Relaxed point defects in Cd4ZnS5 (R3m)

Each is one defect in a periodic cell, named by the atoms that it adds and removes. Nearby atoms may have rearranged, and its site needn't be the most stable one. Unless it was free, the lattice is the bulk crystal's, which may come from another functional.

One Zn vacancy (Cd28S35Zn6), relaxed in r2SCAN:
69
Lattice="8.156 7.0633 0 -18.3511 -3.5317 0 8.156 4.7089 16.7909" pbc="T T T"
Cd -0.012 0.02 0.028
Cd -12.227 -0.005 0.063
Cd -8.158 -0.013 0.077
Cd 2.034 3.537 0.054
S -2.187 3.444 2.279
S -4.1 -0.06 2.477
S -6.163 3.528 2.501
S -8.194 -0.051 2.62
S -12.21 -0.022 2.614
S 1.984 3.513 2.593
S 8.144 7.126 2.576
Cd -14.304 -1.196 3.446
Cd -8.186 2.344 3.414
Cd -4.14 2.29 3.383
Cd -0.173 2.454 3.4
Cd -2.063 5.684 3.396
Cd 6.11 5.904 3.423
Cd 2.05 5.874 3.555
S -0.806 3.014 5.84
S -1.826 4.864 5.838
S -4.348 2.259 5.922
S -14.013 -1.141 5.99
S -8.067 2.421 5.991
S 2.178 5.828 6.025
S 6.156 6.096 5.982
Zn -2.324 1.35 6.643
Zn -4.026 4.468 6.64
Zn -6.104 0.932 6.744
Zn 4.142 4.865 6.719
Zn -7.406 4.479 6.85
Zn -10.156 1.998 6.876
S 0.016 4.736 8.869
S -10.145 1.199 8.982
S -6.13 1.194 9.04
S -4.036 4.655 8.963
S 4.149 4.73 9.018
S 6.114 8.292 8.956
S 10.228 8.299 8.971
Cd -12.195 -0.049 9.839
Cd 1.991 3.667 9.841
Cd -6.091 3.555 9.939
Cd -1.898 3.603 9.905
Cd 0.041 6.948 9.917
Cd 4.1 7.1 9.902
Cd 8.152 7.108 9.881
S -2.029 3.539 12.447
S 2.087 3.546 12.4
S -6.133 3.553 12.445
S -4.037 7.025 12.384
S 4.072 7.065 12.432
S 8.162 7.107 12.398
S -0.015 7.085 12.459
Cd 6.132 5.858 13.244
Cd -8.176 2.375 13.35
Cd -4.081 2.369 13.305
Cd 2.022 5.886 13.342
Cd 8.2 9.469 13.327
Cd -2.022 5.876 13.402
Cd 12.262 9.442 13.36
S -4.124 2.388 15.835
S 6.121 5.831 15.78
S -8.182 2.375 15.884
S -2.035 5.888 15.942
S 2.013 5.876 15.883
S 8.183 9.435 15.865
S 12.24 9.39 15.897
Cd 6.095 8.218 16.556
Cd 4.076 4.706 16.741
Cd 2.02 8.242 16.754
